Relaxed surfaces of Y3NiRh2 (P-3m1)

Miller indices refer to the conventional cell with roughly a = 4.8 Å, c = 5.9 Å. A slab's termination, or an adsorbate's site, needn't be the most stable one. Unless it was free, the lattice is the bulk crystal's, which may come from another functional.

A (10-10) slab (8 Ni, 16 Rh and 24 Y atoms), relaxed in r2SCAN:
48
Lattice="5.8981 0 0 0 9.6264 0 0 0 31.9734" pbc="T T F"
Y 3.398 0 7.773
Ni 0.46 0 8.239
Y 1.133 2.509 8.943
Y 1.133 7.118 8.943
Rh 4.099 2.179 9.249
Rh 4.099 7.448 9.249
Y 4.673 4.813 10.189
Rh 2.103 0 10.396
Rh 1.739 4.813 10.51
Y 5.103 0 10.618
Ni 0.013 2.536 11.714
Ni 0.013 7.091 11.714
Y 2.935 2.394 11.824
Y 2.935 7.233 11.824
Y 0.906 4.813 13.154
Rh 3.912 4.813 13.155
Y 1.029 0 13.275
Rh 3.948 0 13.289
Rh 1.95 2.397 14.618
Y 4.925 2.42 14.581
Rh 1.95 7.23 14.618
Y 4.925 7.207 14.581
Y 2.91 4.813 15.93
Ni 0.007 0 15.955
Y 2.988 0 16.043
Ni 5.891 4.813 16.018
Y 0.973 2.393 17.393
Rh 3.948 2.416 17.355
Y 0.973 7.233 17.393
Rh 3.948 7.21 17.355
Rh 1.951 4.813 18.684
Y 4.87 4.813 18.698
Rh 1.986 0 18.819
Y 4.993 0 18.819
Y 2.964 2.42 20.15
Y 2.964 7.207 20.15
Ni 5.885 2.278 20.259
Ni 5.885 7.349 20.259
Y 0.795 4.813 21.356
Rh 4.159 0 21.463
Rh 3.795 4.813 21.577
Y 1.225 0 21.784
Rh 1.799 2.634 22.725
Rh 1.799 6.992 22.725
Y 4.765 2.304 23.03
Y 4.765 7.322 23.03
Ni 5.438 4.813 23.735
Y 2.5 4.813 24.2

A (10-10) slab (4 Ni, 8 Rh and 12 Y atoms), relaxed in r2SCAN with the first 8 atoms held:
24
Lattice="4.8132 0 0 0 5.8981 0 0 0 30.5839" pbc="T T F"
Y 0 0.976 13.208
Rh 0 3.943 13.208
Rh 2.407 1.955 14.597
Y 2.407 4.922 14.597
Ni 0 0 15.987
Y 0 2.949 15.987
Y 2.407 0.976 17.376
Rh 2.407 3.943 17.376
Y 0 3.161 7.697
Ni 0 0.18 8.065
Y 2.407 0.903 8.933
Rh 2.407 3.864 9.098
Rh 0 1.998 10.339
Y 0 4.938 10.494
Ni 2.407 0 11.824
Y 2.407 2.909 11.781
Rh 0 1.959 18.739
Y 0 4.952 18.807
Y 2.407 2.916 20.11
Ni 2.407 5.83 20.296
Rh 0 4.033 21.494
Y 0 1.053 21.648
Rh 2.407 1.69 22.584
Y 2.407 4.716 22.931

A (01-12) slab (5 Ni, 10 Rh and 15 Y atoms), relaxed in r2SCAN:
30
Lattice="4.8132 0 0 0 10.2122 0 0 0 24.9471" pbc="T T F"
Y 0 1.707 7.595
Y 0 5.099 7.622
Y 0 8.514 7.619
Rh 2.407 3.424 7.874
Ni 2.407 6.798 7.944
Rh 2.407 10.206 7.901
Ni 0 0.004 9.977
Rh 0 3.39 10.025
Rh 0 6.817 9.973
Y 2.407 1.7 10.078
Y 2.407 5.095 10.081
Y 2.407 8.522 10.076
Rh 2.407 0.003 12.479
Y 0 1.7 12.468
Ni 2.407 3.403 12.474
Y 0 5.106 12.479
Rh 2.407 6.803 12.468
Y 0 8.509 12.474
Y 2.407 1.711 14.866
Rh 0 3.415 14.922
Y 2.407 5.106 14.869
Y 2.407 8.496 14.871
Ni 0 6.802 14.971
Rh 0 10.201 14.974
Ni 2.407 0.008 17.003
Rh 2.407 6.812 17.046
Rh 2.407 3.382 17.073
Y 0 1.706 17.326
Y 0 8.504 17.328
Y 0 5.099 17.352

A (0001) slab (6 Ni, 12 Rh and 18 Y atoms), relaxed in r2SCAN:
36
Lattice="4.8132 0 0 0 8.3367 0 0 0 32.9944" pbc="T T F"
Ni 0 8.328 8.291
Y 0 2.718 8.614
Y 2.407 6.98 8.612
Rh 2.407 1.387 9.618
Rh 0 5.56 9.659
Y 2.407 4.168 10.571
Y 0 8.33 10.745
Rh 0 2.799 11.53
Rh 2.407 6.917 11.594
Y 2.407 1.413 12.564
Y 0 5.529 12.558
Ni 2.407 4.162 13.524
Ni 0 0.007 13.648
Y 0 2.78 14.52
Y 2.407 6.945 14.519
Rh 2.407 1.387 15.508
Rh 0 5.56 15.509
Y 0 0 16.512
Y 2.407 4.168 16.482
Rh 0 2.782 17.487
Rh 2.407 6.945 17.486
Y 2.407 1.389 18.474
Y 0 5.56 18.475
Ni 2.407 4.162 19.346
Ni 0 0.006 19.47
Y 0 2.756 20.43
Y 2.407 6.976 20.436
Rh 0 5.588 21.401
Rh 2.407 1.369 21.464
Y 2.407 4.175 22.249
Y 0 0 22.424
Rh 2.407 6.945 23.335
Rh 0 2.781 23.376
Y 2.407 1.45 24.38
Y 0 5.525 24.383
Ni 2.407 4.177 24.703

A (11-20) slab (5 Ni, 10 Rh and 15 Y atoms), relaxed in r2SCAN:
30
Lattice="5.8981 0 0 0 8.3367 0 0 0 24.9264" pbc="T T F"
Y 2.949 0 7.636
Y 4.892 2.793 7.575
Y 1.006 5.544 7.575
Ni 0 0 7.943
Rh 1.914 2.78 7.88
Rh 3.984 5.557 7.88
Rh 3.95 1.377 9.988
Ni 0 4.168 9.954
Rh 1.948 6.959 9.988
Y 0.967 1.401 10.068
Y 2.949 4.168 10.057
Y 4.931 6.936 10.068
Ni 0 0 12.463
Y 2.949 0 12.463
Rh 1.963 2.779 12.463
Y 4.917 2.783 12.463
Y 0.981 5.554 12.463
Rh 3.935 5.558 12.463
Y 0.967 1.401 14.859
Rh 3.95 1.377 14.938
Y 2.949 4.168 14.87
Y 4.931 6.936 14.859
Rh 1.948 6.959 14.938
Ni 0 4.168 14.972
Ni 0 0 16.984
Rh 1.914 2.78 17.046
Rh 3.984 5.557 17.046
Y 2.949 0 17.29
Y 4.892 2.793 17.351
Y 1.006 5.544 17.351

A (01-11) slab (10 Ni, 20 Rh and 30 Y atoms), relaxed in r2SCAN:
60
Lattice="7.6128 0 0 3.0431 9.1327 0 0 0 32.3203" pbc="T T F"
Y 2.18 1.843 8.275
Y 3.679 6.348 8.26
Ni 3.36 9.036 8.265
Rh 4.436 3.611 8.999
Rh 5.902 8.145 8.969
Y 5.394 0.718 9.129
Y 6.916 5.322 9.173
Rh 9.187 7.094 9.946
Rh 7.676 2.5 9.951
Y 2.278 4.319 10.573
Y 3.825 8.863 10.685
Ni 3.104 1.524 10.948
Ni 4.638 6.043 10.925
Y 5.346 3.286 11.547
Y 6.875 7.86 11.549
Rh 7.569 5.089 12.126
Rh 6.03 0.525 12.17
Y 8.356 2.303 12.783
Y 9.868 6.843 12.79
Rh 3.044 4.062 13.352
Rh 4.586 8.616 13.422
Y 5.336 5.829 13.838
Y 3.81 1.27 13.851
Ni 6.078 3.052 14.452
Ni 7.59 7.614 14.455
Y 6.834 0.261 15.036
Y 8.354 4.825 15.038
Rh 1.517 2.031 15.615
Rh 3.038 6.598 15.622
Y 3.799 3.81 16.149
Y 5.326 8.37 16.171
Rh 4.564 1.016 16.706
Rh 6.086 5.582 16.698
Y 6.86 2.786 17.284
Y 8.383 7.355 17.283
Ni 1.534 4.566 17.866
Ni 3.046 9.128 17.868
Y 2.272 1.777 18.469
Y 3.789 6.351 18.483
Rh 4.538 3.564 18.899
Rh 6.08 8.118 18.968
Y 5.339 0.744 19.537
Y 6.869 5.336 19.531
Rh 7.664 2.522 20.15
Rh 9.169 7.091 20.195
Y 2.249 4.319 20.771
Y 3.778 8.894 20.773
Ni 2.977 1.523 21.372
Ni 4.486 6.137 21.395
Y 5.299 3.316 21.635
Y 6.847 7.861 21.747
Rh 6.019 0.547 22.37
Rh 7.55 5.086 22.374
Y 9.821 6.858 23.147
Y 8.3 2.329 23.191
Rh 4.689 8.568 23.321
Rh 3.222 4.035 23.351
Y 3.902 1.204 24.045
Ni 5.764 3.144 24.055
Y 5.446 5.832 24.06

A (12-32) slab (8 Ni, 16 Rh and 24 Y atoms), relaxed in r2SCAN:
48
Lattice="7.6128 0 0 1.5265 11.1859 0 0 0 25.0373" pbc="T T F"
Y 2.162 1.377 7.729
Y 5.188 5.076 7.664
Y 8.186 8.832 7.721
Rh 7.442 3.291 7.999
Rh 5.871 10.682 7.963
Ni 2.922 6.951 8.056
Y 5.441 1.766 8.903
Y 0.849 5.552 8.933
Y 3.854 9.257 8.947
Rh 3.159 3.697 9.103
Rh 6.134 7.383 9.094
Ni 1.627 11.074 9.199
Ni 6.053 4.388 10.275
Rh 1.48 8.117 10.349
Rh 2.982 0.666 10.388
Y 0.728 2.527 10.51
Y 3.8 6.236 10.508
Y 6.795 9.957 10.508
Rh 6.103 1.24 11.803
Y 3.868 3.079 11.763
Rh 1.522 4.984 11.813
Y 6.882 6.792 11.771
Ni 4.544 8.697 11.836
Y 2.321 10.529 11.787
Ni 1.547 1.866 13.201
Rh 4.569 5.579 13.224
Rh 7.601 9.323 13.234
Y 3.77 0.034 13.251
Y 6.822 3.771 13.266
Y 2.223 7.484 13.275
Y 6.909 0.606 14.53
Y 2.291 4.327 14.529
Y 5.363 8.036 14.527
Rh 3.109 9.897 14.65
Rh 4.611 2.446 14.688
Ni 7.651 6.175 14.762
Ni 5.991 10.675 15.838
Rh 7.57 3.18 15.943
Rh 2.932 6.866 15.935
Y 2.238 1.306 16.091
Y 5.243 5.011 16.104
Y 8.263 8.797 16.134
Ni 3.169 3.612 16.981
Rh 6.262 7.272 17.038
Rh 1.747 11.066 17.074
Y 5.518 1.731 17.316
Y 3.929 9.186 17.308
Y 0.903 5.487 17.373

A (10-14) slab (8 Ni, 16 Rh and 24 Y atoms), relaxed in r2SCAN:
48
Lattice="4.8132 0 0 0 17.6858 0 0 0 25.0508" pbc="T T F"
Y 0 0.792 7.664
Y 0 6.662 7.745
Y 0 12.599 7.72
Rh 0 3.665 7.969
Rh 0 15.518 7.976
Ni 0 9.646 8.089
Y 2.407 3.069 8.914
Y 2.407 14.841 8.934
Y 2.407 8.941 8.955
Rh 2.407 0.12 9.102
Rh 2.407 11.861 9.117
Ni 2.407 6.063 9.192
Ni 0 1.903 10.275
Rh 0 7.788 10.342
Rh 0 13.709 10.403
Y 0 4.856 10.498
Y 0 10.781 10.54
Y 0 16.674 10.506
Y 2.407 1.05 11.753
Rh 2.407 3.941 11.815
Y 2.407 6.926 11.8
Rh 2.407 9.814 11.834
Y 2.407 12.828 11.79
Ni 2.407 15.714 11.819
Rh 0 0.017 13.217
Rh 0 5.89 13.236
Ni 0 11.802 13.232
Y 0 2.905 13.251
Y 0 8.78 13.298
Y 0 14.688 13.261
Y 2.407 10.842 14.545
Y 2.407 16.735 14.511
Y 2.407 4.975 14.553
Rh 2.407 13.808 14.647
Rh 2.407 2.043 14.709
Ni 2.407 7.928 14.776
Ni 0 3.768 15.859
Rh 0 9.71 15.949
Rh 0 15.656 15.934
Y 0 0.89 16.096
Y 0 6.762 16.136
Y 0 12.675 16.117
Ni 2.407 0.185 16.961
Rh 2.407 6.165 17.081
Rh 2.407 11.998 17.075
Y 2.407 3.168 17.306
Y 2.407 14.917 17.331
Y 2.407 9.039 17.387

A (11-21) slab (10 Ni, 20 Rh and 30 Y atoms), relaxed in r2SCAN:
60
Lattice="7.6128 0 0 1.5166 13.9519 0 0 0 26.4412" pbc="T T F"
Y 3.477 11.803 7.801
Rh 6.061 2.15 8.378
Y 2.141 6.577 8.415
Y 6.869 13.463 8.377
Rh 3.178 9.215 8.549
Y 0.824 1.147 9.033
Y 5.45 7.903 9.026
Ni 5.75 10.915 9.095
Ni 1.733 3.886 9.251
Rh 4.275 5.389 9.653
Y 8.342 9.663 9.672
Rh 1.553 12.395 9.653
Y 3.866 2.4 9.908
Rh 4.551 13.449 10.097
Y 6.83 3.98 10.312
Rh 7.722 6.759 10.312
Ni 6.187 0.956 10.832
Ni 3.035 7.84 10.874
Y 3.797 10.652 10.868
Y 6.818 12.165 11.431
Y 2.257 5.126 11.504
Rh 1.501 2.3 11.662
Rh 6.116 9.267 11.683
Y 5.326 6.487 12.088
Y 2.34 13.508 12.084
Rh 1.452 10.644 12.447
Rh 4.585 3.605 12.457
Y 8.392 7.91 12.734
Y 3.815 0.808 12.987
Ni 7.529 4.956 13.107
Ni 4.649 11.983 13.334
Y 6.846 2.179 13.454
Y 3.785 9.029 13.707
Rh 3.113 6.295 13.994
Rh 7.593 13.334 13.984
Y 2.225 3.43 14.358
Y 6.851 10.452 14.353
Rh 1.547 0.687 14.779
Rh 6.061 7.672 14.758
Y 2.307 11.813 14.937
Y 5.36 4.774 15.01
Ni 4.473 2.03 15.61
Y 0.768 6.287 15.574
Ni 1.53 9.098 15.567
Rh 4.455 10.18 16.13
Y 5.347 12.959 16.129
Rh 7.626 3.49 16.344
Y 6.795 0.587 16.533
Rh 3.011 4.543 16.788
Y 3.836 7.276 16.77
Rh 7.903 11.55 16.788
Ni 2.832 13.053 17.19
Ni 6.428 6.024 17.346
Y 2.224 1.84 17.408
Y 6.727 9.036 17.416
Rh 1.387 7.724 17.892
Y 2.424 10.362 18.026
Rh 4.6 0.837 18.063
Y 5.309 3.476 18.064
Y 1.088 5.136 18.64

A (02-21) slab (12 Ni, 24 Rh and 36 Y atoms), relaxed in r2SCAN:
72
Lattice="4.8132 0 0 0 25.0221 0 0 0 27.0976" pbc="T T F"
Rh 2.407 4.16 8.156
Rh 2.407 20.807 8.17
Ni 2.407 12.565 8.267
Y 2.407 1.437 8.575
Y 0 5.465 8.576
Y 2.407 9.859 8.614
Y 0 13.88 8.563
Y 2.407 18.135 8.625
Y 0 22.198 8.578
Rh 0 2.723 9.647
Rh 0 11.145 9.622
Ni 2.407 6.928 9.706
Rh 2.407 15.288 9.663
Ni 0 19.462 9.661
Rh 2.407 23.679 9.675
Y 0 -0.002 10.569
Y 0 8.334 10.559
Y 0 16.667 10.577
Y 2.407 4.161 10.711
Y 2.407 12.549 10.725
Y 2.407 20.857 10.715
Ni 2.407 1.349 11.488
Rh 2.407 9.715 11.513
Ni 0 13.941 11.543
Rh 2.407 18.055 11.537
Rh 0 5.608 11.556
Rh 0 22.243 11.57
Y 0 2.757 12.57
Y 2.407 6.978 12.556
Y 0 11.098 12.553
Y 2.407 15.309 12.571
Y 0 19.45 12.562
Y 2.407 23.639 12.56
Ni 0 8.36 13.44
Rh 0 0 13.476
Rh 0 16.676 13.477
Rh 2.407 4.166 13.621
Rh 2.407 12.513 13.621
Ni 2.407 20.828 13.658
Y 2.407 1.41 14.527
Y 0 5.549 14.538
Y 2.407 9.739 14.536
Y 0 13.88 14.526
Y 2.407 18.09 14.545
Y 0 22.211 14.542
Rh 2.407 6.945 15.527
Rh 2.407 23.58 15.541
Ni 0 2.818 15.61
Rh 0 11.134 15.561
Ni 2.407 15.248 15.555
Rh 0 19.474 15.584
Y 0 0.005 16.387
Y 0 8.332 16.382
Y 0 16.639 16.373
Y 2.407 4.168 16.528
Y 2.407 12.522 16.52
Y 2.407 20.854 16.539
Rh 0 5.509 17.422
Ni 2.407 9.726 17.437
Rh 0 13.9 17.435
Ni 0 22.261 17.391
Rh 2.407 1.444 17.451
Rh 2.407 18.044 17.475
Y 0 2.73 18.523
Y 2.407 6.99 18.52
Y 0 11.054 18.472
Y 2.407 15.308 18.534
Y 0 19.329 18.484
Y 2.407 23.723 18.522
Ni 0 16.624 18.831
Rh 0 0.006 18.942
Rh 0 8.381 18.928
